Relaxed structures: amorphous Zr72Ta21Lu7 oxide

A learned potential made each cell by melting and quenching, and DFT then relaxed it at 0 K.

A cell of the glass, with its volume free (Lu3O68Ta7Zr23), relaxed in r2SCAN+rVV10:
101
Lattice="10.8643 0 0 0 10.8643 0 0 0 10.8643" pbc="T T T"
O 5.42 7.097 0.004
O 7.546 8.301 0.002
O 2.848 7.639 0.136
Zr 8.093 0.988 0.234
Zr 3.878 5.844 0.375
O 1.741 1.154 0.468
O 0.751 9.357 0.522
O 10.028 1.556 0.65
Zr 3.556 0.161 0.78
Zr 9.932 5.244 0.988
O 7.882 5.596 0.997
Zr 6.036 8.786 1.226
O 6.848 10.783 1.325
O 6.918 2.445 1.404
O 0.688 3.782 1.369
O 5.101 4.454 1.503
O 4.293 1.88 1.586
O 10.606 7.103 1.578
Zr 0.299 0.041 1.745
Zr 1.681 7.936 1.742
O 9.302 9.844 1.727
O 2.554 5.707 1.907
Zr 2.791 3.6 2.049
O 2.374 10.024 2.182
Zr 7.118 4.268 2.289
O 4.814 10.218 2.398
O 9.21 4.009 2.48
O 4.899 7.555 2.469
Zr 6.024 1.033 2.985
O 7.28 8.266 2.998
O 1.794 2.193 3.126
Ta 9.279 8.389 3.302
O 0.263 9.232 3.276
O 10.367 1.081 3.478
Zr 10.797 3.13 3.617
O 2.537 7.835 3.704
O 3.813 3.472 3.798
O 6.634 5.494 3.854
O 6.496 2.904 3.979
O 9.379 6.664 3.991
Zr 3.507 9.769 3.956
O 1.174 4.896 4.104
Ta 5.856 7.314 4.101
O 7.319 0.505 4.372
O 4.423 0.804 4.369
O 4.291 6.131 4.779
O 2.028 10.809 4.829
Ta 2.213 6.246 4.884
O 9.156 9.331 4.854
Zr 10.845 10.556 4.934
Zr 2.884 1.985 5.044
O 9.267 3.336 5.039
Zr 5.217 4.266 5.004
O 5.049 8.827 5.047
O 0.927 2.465 5.513
Zr 7.793 2.003 5.617
O 7.05 7.223 5.678
O 1.004 7.502 5.694
Lu 8.602 5.662 5.753
O 9.703 0.897 6.271
O 3.843 3.527 6.282
O 6.827 4.118 6.28
O 2.47 5.627 6.635
Lu 6.493 8.946 6.829
O 0.359 9.863 6.838
O 3.181 1.152 7.042
O 6.19 1.599 6.961
O 10.327 4.64 6.979
Zr 10.625 2.673 7.121
O 9.753 7.106 7.257
O 8.145 10.032 7.404
Ta 0.869 8.04 7.534
O 8.589 2.607 7.623
Ta 4.695 1.027 8.024
O 2.627 8.455 7.996
O 4.96 10.002 8.032
Zr 3.105 4.368 8.101
Ta 9.758 10.581 8.069
Zr 6.944 3.527 8.275
O 8.033 5.36 8.275
O 6.056 7.572 8.428
O 1.405 3.347 8.52
Ta 10.066 5.714 8.536
O 4.797 3.144 8.587
O 10.71 1.343 8.769
O 0.904 6.5 8.795
O 10.592 8.986 8.874
O 3.756 5.987 9.129
Zr 4.237 8.161 9.219
O 6.871 1.938 9.739
O 8.893 10.556 9.831
O 4.21 1.155 9.916
Zr 7.164 6.478 9.908
O 10.157 4.214 10.023
O 6.263 4.576 10.002
O 9.332 6.611 10.131
Zr 0.649 2.583 10.378
O 4.615 9.545 10.712
Zr 5.21 2.906 10.778
O 3.177 3.818 10.763
Lu 9.666 8.656 10.785

A cell of the glass, with its volume free (LuO67Ta7Zr24), relaxed in r2SCAN+rVV10:
99
Lattice="10.8585 0 0 0 10.8585 0 0 0 10.8585" pbc="T T T"
Zr 0.238 3.017 0.078
Zr 8.789 5.264 0.201
Zr 2.758 5.436 0.233
O 7.931 0.21 0.29
O 7.595 6.912 0.405
O 3.703 10.167 0.466
Zr 0.553 7.976 0.626
Zr 5.682 10.277 0.601
O 4.39 2.635 0.726
O 9.513 8.996 0.688
O 1.738 1.544 0.779
O 4.684 5.237 0.808
O 7.21 4.055 0.979
Zr 7.658 2.009 1.171
O 10.369 4.634 1.307
O 1.412 9.679 1.382
O 9.806 2.043 1.504
O 1.812 6.616 1.619
O 2.006 3.936 1.661
O 6.121 0.935 1.924
Ta 3.095 2.349 1.966
Zr 8.221 8.059 1.968
O 6.547 9.114 2.054
O 10.367 7.258 2.42
Zr 0.774 5.426 2.907
O 3.256 0.68 3.038
O 3.45 8.393 3.203
Zr 2.033 9.91 3.233
O 8.169 1.758 3.324
Ta 10.208 1.858 3.421
O 0.518 0.478 3.535
O 8.902 9.355 3.548
Lu 7.07 10.588 3.641
O 3.626 2.975 3.748
O 0.324 3.456 3.725
O 8.069 6.846 3.774
O 2.42 5.373 4.104
Zr 10.001 7.884 4.47
O 5.843 1.331 4.633
O 10.654 5.893 4.693
O 5.908 9.159 4.735
O 6.076 4.052 4.816
Ta 4.361 8.258 4.8
O 0.946 8.846 4.754
O 5.016 6.432 4.94
Zr 3.988 1.243 5.108
Zr 3.886 4.571 5.08
O 9.675 2.146 5.24
Zr 7.047 5.814 5.163
O 3.265 10.108 5.169
Zr 7.472 2.469 5.264
O 7.914 0.223 5.71
O 8.481 4.319 5.651
Zr 10.599 4.066 5.799
O 3.792 2.819 6.325
O 9.344 8.31 6.362
O 1.372 0.548 6.466
O 3.583 8.184 6.6
Zr 1.825 9.474 6.636
O 1.19 3.126 6.885
O 2.996 5.186 6.911
O 5.133 0.461 7.115
O 7.222 6.129 7.085
Ta 8.31 9.863 7.051
O 7.048 2.789 7.266
O 10.189 5.4 7.338
O 6.693 8.867 7.359
O 1.202 7.681 7.525
O 9.738 2.79 7.571
O 10.103 10.625 7.672
Ta 0.282 1.49 7.782
Zr 8.402 4.371 7.981
Zr 2.885 3.438 8.171
Zr 3.077 6.777 8.183
Zr 10.256 7.195 8.342
Zr 4.927 9.524 8.336
Ta 6.137 1.501 8.435
O 7.741 0.274 8.495
O 2.882 9.797 8.499
O 4.919 7.372 8.574
O 1.985 1.579 8.838
O 4.733 2.821 8.878
O 8.768 8.631 8.856
Zr 6.932 7.254 9.039
O 8.652 6.081 9.105
O 3.849 4.991 9.325
O 6.613 5.004 9.316
O 5.212 0.27 9.596
O 10.561 1.244 9.755
O 1.56 4.106 9.844
O 9.334 3.709 9.907
O 0.522 9.438 9.855
O 2.354 7.129 10.042
O 6.157 8.903 10
Zr 9.375 10.331 9.955
O 6.742 2.363 10.136
O 10.612 6.621 10.247
Zr 2.081 10.705 10.331
Ta 5.493 4.021 10.433

A cell of the glass, with its volume free (Lu3O68Ta7Zr23), relaxed in r2SCAN+rVV10:
101
Lattice="10.8798 0 0 0 10.8798 0 0 0 10.8798" pbc="T T T"
O 1.053 1.007 0.033
O 8.713 4.028 0.094
O 2.459 6.148 0.276
Zr 10.564 4.463 0.584
Zr 6.896 4.8 0.644
Zr 7.143 0.075 0.827
O 5.055 3.738 0.793
O 5.255 1.08 0.982
Ta 1.251 7.574 1.022
O 10.611 6.48 1.239
O 9.106 10.655 1.198
Lu 5.667 7.875 1.3
O 0.684 9.374 1.343
O 1.438 3.765 1.454
O 10.04 2.514 1.709
Zr 3.339 4.724 1.729
O 7.544 6.437 1.79
Zr 1.029 1.742 2.001
Ta 5.555 2.356 2.314
O 4.657 6.143 2.373
O 7.401 1.364 2.499
O 6.949 3.753 2.476
O 9.259 8.381 2.547
O 2.265 7.757 2.556
O 6.898 9.743 2.643
O 2.54 0.489 2.683
O 9.65 4.693 2.744
O 3.787 2.991 2.852
Ta 9.091 6.608 2.95
O 4.545 8.7 3.091
O 10.755 0.449 3.209
Zr 8.676 2.764 3.227
Zr 9.004 10.168 3.41
O 2.474 5.345 3.48
Lu 1.474 9.655 3.475
O 0.072 6.612 3.856
O 5.26 1.363 3.971
O 1.353 2.578 4.012
Zr 3.765 7.042 4.083
Zr 0.715 4.629 4.276
Zr 3.145 1.415 4.379
Zr 5.698 9.83 4.368
O 10.479 9.187 4.629
O 8.316 6.529 4.701
O 8.76 1.015 4.781
O 9.922 3.299 4.875
O 7.267 3.402 5.053
O 2.177 8.171 5.18
O 7.82 9.47 5.173
O 3.835 10.433 5.236
O 5.589 8.018 5.327
O 1.557 0.298 5.353
Zr 10.768 1.446 5.591
O 4.143 5.65 5.656
Zr 0.166 7.633 5.679
O 3.877 2.703 5.842
O 6.212 0.35 5.963
O 1.77 4.467 5.996
Zr 8.599 4.709 5.962
O 10.516 5.497 6.013
Zr 5.971 2.302 6.09
Zr 7.262 7.764 6.469
Ta 8.08 0.05 6.663
O 9.925 0.059 6.83
Ta 3.491 4.366 6.844
Zr 2.467 9.854 6.786
O 7.129 5.694 6.882
O 9.413 7.548 7.159
O 0.419 2.413 7.274
O 0.775 8.819 7.375
O 7.629 1.792 7.479
O 5.232 3.553 7.647
O 9.176 4.032 7.755
Zr 0.397 4.545 7.843
O 7.396 9.557 7.763
O 1.371 6.455 7.933
O 3.656 8.716 7.971
O 6.098 7.527 8.132
O 2.048 0.407 8.18
O 2.255 3.721 8.321
O 3.972 5.644 8.39
Zr 5.982 5.504 8.56
O 5.15 0.327 8.733
Ta 10.616 7.617 8.689
Zr 5.479 9.325 9.028
Ta 1.579 1.934 9.17
Zr 3.006 7.234 9.24
Zr 8.732 2.624 9.277
O 9.798 0.933 9.415
O 10.379 5.887 9.465
O 6.787 3.931 9.563
Lu 5.265 2.177 9.738
O 0.08 3.327 9.728
O 9.649 8.782 9.77
O 3.159 2.218 10.041
O 1.296 8.194 9.99
O 7.345 1.531 10.334
O 5.983 6.245 10.505
O 4.219 8.286 10.481
O 6.589 9.307 10.749
Zr 10.44 10.406 10.668

A cell of the glass, with its volume free (Lu2O66Ta6Zr24), relaxed in r2SCAN+rVV10:
98
Lattice="10.7455 0 0 0 10.7455 0 0 0 10.7455" pbc="T T T"
O 10.198 2.304 0.101
O 3.444 6.012 0.152
O 0.928 10.585 0.189
O 5.999 7.39 0.294
O 4.902 2.458 0.455
O 1.607 4.251 0.593
Ta 1.292 6.269 0.616
O 6.951 0.295 0.686
Lu 8.362 7.472 0.675
Zr 8.887 0.306 0.782
Zr 3.949 4.151 1.009
O 10.285 6.439 1.02
Zr 1.179 1.721 1.112
Ta 2.442 9.454 1.089
Zr 5.105 0.71 1.175
O 8.23 3.412 1.538
O 9.14 9.288 1.664
O 3.745 8.371 1.844
O 5.306 5.12 2.002
O 2.916 0.508 2.242
O 10.2 0.819 2.299
O 7.644 6.475 2.321
O 1.77 6.264 2.502
Zr 5.547 7.18 2.512
O 1.235 9.059 2.564
O 1.111 2.649 2.856
O 3.241 3.918 2.887
O 6.259 8.944 3.02
O 5.282 1.236 3.074
O 10.087 4.415 3.291
Zr 8.021 4.834 3.339
Zr 10.254 9.71 3.501
O 6.366 3.485 3.678
Zr 10.061 2.285 3.784
Zr 1.368 4.577 3.77
O 4.035 6.635 3.84
O 7.792 0.617 4.02
Zr 2.334 7.796 4.037
Ta 3.776 0.596 4.227
Zr 4.699 4.66 4.235
O 6.373 5.92 4.33
O 3.4 9.567 4.357
O 8.86 8.587 4.523
Ta 6.584 1.91 4.748
O 10.51 0.545 4.775
O 8.413 3.002 4.773
Zr 7.007 9.515 4.795
O 1.009 6.369 4.948
O 0.633 8.828 4.985
O 4.51 2.547 5.085
O 5.429 0.195 5.225
O 8.734 5.734 5.174
O 0.538 3.159 5.33
O 2.833 4.681 5.357
O 2.464 1.125 5.562
Zr 10.092 7.372 5.789
O 5.962 8.04 5.776
O 3 7.643 6.112
Zr 6.962 6.244 6.318
Zr 2.997 3.015 6.483
Lu 9.463 3.85 6.502
O 5.409 4.688 6.468
Zr 0.603 0.687 6.627
O 6.924 2.076 6.695
O 7.445 10.088 6.746
O 10.716 5.501 7.009
O 9.715 1.812 7.16
O 8.597 7.256 7.217
Zr 4.545 8.436 7.173
Zr 1.945 6.337 7.272
O 10.032 10.076 7.387
O 7.774 4.76 7.62
O 0.502 7.769 7.671
O 1.618 2.127 7.838
Zr 8.317 0.573 7.863
O 4.325 2.319 7.954
Zr 6.09 3.502 7.988
O 2.584 4.487 7.989
O 4.504 10.197 8.009
O 5.917 7.094 8.142
O 1.733 10.342 8.132
O 3.474 7.254 8.582
Zr 9.607 6.174 8.666
Zr 3.231 0.739 8.849
O 9.993 3.959 8.945
Zr 0.142 9.333 9.117
Zr 1.25 3.692 9.298
O 7.543 2.499 9.377
O 0.938 5.835 9.414
O 5.369 4.701 9.601
O 9.178 10.583 9.64
Ta 4.939 6.518 9.725
O 9.558 7.926 9.689
O 8.336 5.441 10.244
O 2.399 2.178 10.293
Ta 8.667 3.568 10.47
O 3.73 10.448 10.641
O 1.621 8.131 10.673

A cell of the glass, with its volume free (Lu3O68Ta7Zr23), relaxed in r2SCAN+rVV10:
101
Lattice="10.8336 0 0 0 10.8336 0 0 0 10.8336" pbc="T T T"
Ta 7.75 5.951 0.07
O 4.455 8.343 0.082
O 1.965 6.754 0.316
O 4.596 2.38 0.557
O 6.658 4.207 0.57
O 1.154 1.764 0.727
O 8.146 0.366 0.771
O 0.627 4.564 0.865
O 4.017 4.764 1.045
O 9.358 3.105 1.127
O 10.057 6.673 1.159
Ta 0.698 10.662 1.385
Zr 3.553 9.21 1.635
O 5.231 10.537 1.616
O 9.844 9.311 1.663
Ta 2.669 5.879 1.832
Ta 5.434 3.509 1.916
O 7.921 5.759 1.999
O 6.579 1.928 2.113
O 1.394 8.895 2.127
O 2.519 0.332 2.217
Zr 9.925 4.781 2.286
Zr 8.559 1.713 2.388
O 3.63 7.289 2.44
Ta 10.63 7.845 2.644
O 6.602 8.384 2.711
O 10.507 0.722 2.849
O 0.882 6.187 2.967
O 5.674 5.092 3.131
Zr 6.204 10.278 3.393
O 4.456 2.853 3.479
O 8.261 3.485 3.54
Zr 7.071 6.763 3.546
O 2.918 4.865 3.568
O 10.795 3.777 3.692
O 4.11 9.675 3.661
O 8.102 0.26 3.83
O 9.119 7.107 3.838
Zr 3.388 1.077 3.874
O 0.036 8.828 4.364
Zr 9.9 10.493 4.635
O 2.103 2.422 4.704
O 5.203 0.692 4.846
Zr 4.605 4.501 4.822
Zr 1.296 4.69 4.787
O 6.297 9.089 5.254
Zr 7.866 3.99 5.443
O 6.348 5.789 5.414
O 2.688 0.043 5.625
O 0.795 6.502 5.639
O 3.46 7.715 5.663
Zr 4.327 9.464 5.709
O 5.952 3.205 5.778
O 9.317 5.364 5.838
O 8.85 9.389 5.926
O 3.023 4.968 6.071
O 10.617 0.75 6.23
Zr 9.81 7.461 6.203
O 9.127 2.812 6.425
Zr 1.764 1.577 6.537
O 0.996 3.664 6.8
Zr 2.039 7.438 6.948
O 7.507 0.79 7.027
Zr 5.46 1.693 7.138
O 3.518 2.427 7.182
O 0.456 8.723 7.151
Zr 7.178 9.401 7.206
O 7.961 7.478 7.3
O 5.183 10.504 7.309
Ta 9.249 1.191 7.574
O 7.657 4.632 7.639
Zr 6.307 6.151 7.562
O 5.483 8.053 7.636
Zr 9.717 4.504 7.8
O 4.572 4.969 7.935
Ta 2.545 4.376 7.956
O 10.374 6.392 8
O 2.755 8.996 8.27
O 1.389 0.97 8.542
O 2.2 6.162 8.52
O 9.393 10.334 8.481
O 5.982 2.317 8.94
O 9.514 2.462 8.947
Zr 0.877 9.785 8.977
O 0.635 4.316 9.122
Zr 4.635 9.158 9.188
O 6.921 9.855 9.366
O 3.006 3.43 9.519
O 6.318 5.998 9.643
O 4.444 0.19 9.748
Lu 5.087 4.098 9.839
O 10.638 8.321 9.911
O 9.19 5.148 9.986
Zr 0.306 6.318 10.105
Lu 2.891 1.409 10.333
Zr 8.796 9.59 10.482
O 10.548 0.013 10.578
Zr 10.816 2.986 10.58
Lu 6.171 0.874 10.805
O 7.936 7.783 10.825
O 2.102 10.093 10.794

A cell of the glass, with its volume free (LuO67Ta7Zr24), relaxed in r2SCAN+rVV10:
99
Lattice="10.7687 0 0 0 10.7687 0 0 0 10.7687" pbc="T T T"
O 1.34 8.19 0.005
Ta 8.24 8.449 0.041
O 1.856 5.361 0.27
O 4.06 8.299 0.697
O 3.494 0.69 0.753
Zr 3.511 4.249 0.91
O 5.218 2.959 0.951
Zr 5.43 0.794 1.091
Zr 1.602 0.956 1.139
O 10.133 5.32 1.245
O 8.447 3.189 1.261
O 9.652 8.038 1.271
Zr 0.719 6.896 1.418
O 10.011 1.049 1.609
O 4.951 5.635 1.637
O 1.865 2.847 1.688
Zr 5.544 7.65 1.831
O 7.324 8.833 1.776
Zr 6.628 4.36 2.122
O 7.3 6.288 2.416
O 1.732 10.463 2.647
O 6.739 1.343 2.658
O 5.059 10.104 2.668
O 2.881 4.839 2.909
Zr 8.845 1.962 2.962
O 1.847 7.663 2.976
O 10.23 6.696 3.303
Zr 8.477 7.827 3.298
Zr 3.187 9.407 3.419
Zr 1.636 3.406 3.617
O 4.498 7.664 3.633
O 10.383 3.047 3.684
O 3.17 1.946 3.762
O 7.867 3.791 3.787
O 5.42 4.239 3.822
O 8.414 0.364 4.198
Zr 6.281 0.067 4.265
Zr 4.162 5.8 4.255
Zr 9.482 4.972 4.391
O 0.841 5.218 4.533
O 7.085 8.873 4.505
O 10.042 8.962 4.489
Zr 0.748 7.511 4.772
O 8.28 6.49 4.907
O 4.069 10.553 5.065
O 5.629 1.811 5.176
O 2.319 8.805 5.268
Ta 3.678 1.851 5.541
O 2.006 3.062 5.624
Zr 6.369 3.757 5.678
Ta 9.088 10.176 5.774
O 2.937 5.852 5.881
O 5.543 5.897 5.855
O 7.906 2.687 6.249
O 10.168 0.8 6.3
O 9.881 4.364 6.285
O 4.359 3.502 6.373
Lu 6.731 7.916 6.495
O 7.272 10.5 6.488
Zr 1.153 4.709 6.555
O 0.347 6.724 6.635
O 8.96 8.565 6.818
Ta 2.987 9.76 6.883
O 2.827 0.85 6.987
O 4.742 9.17 7.258
Zr 9.479 2.498 7.357
Zr 4.223 5.238 7.543
O 1.082 9.332 7.46
O 7.81 6.323 7.582
O 6.222 4.382 7.851
O 0.649 3.139 7.952
Zr 9.617 7.009 8.008
O 5.752 1.581 8.288
O 2.292 5.109 8.255
O 4.999 6.939 8.365
O 8.919 0.882 8.562
Zr 7.035 0.055 8.656
O 7.021 8.715 8.721
O 2.924 9.474 8.971
O 8.459 3.295 9.151
O 10.472 5.345 9.191
Zr 6.645 6.07 9.224
O 9.958 8.566 9.32
Ta 0.942 9.4 9.389
Zr 6.09 3.083 9.508
Ta 1.293 4.013 9.588
Zr 4.736 8.663 9.583
O 4.679 4.689 9.701
O 8.58 6.567 9.998
O 2.731 2.992 10.1
O 0.594 0.305 10.155
O 5.617 10.313 10.21
O 7.048 1.528 10.539
O 10.581 3.105 10.514
O 8.398 10.262 10.534
Zr 9.119 1.5 10.565
Ta 9.163 4.64 10.596
O 7.125 4.729 10.739
O 6.361 7.514 10.689
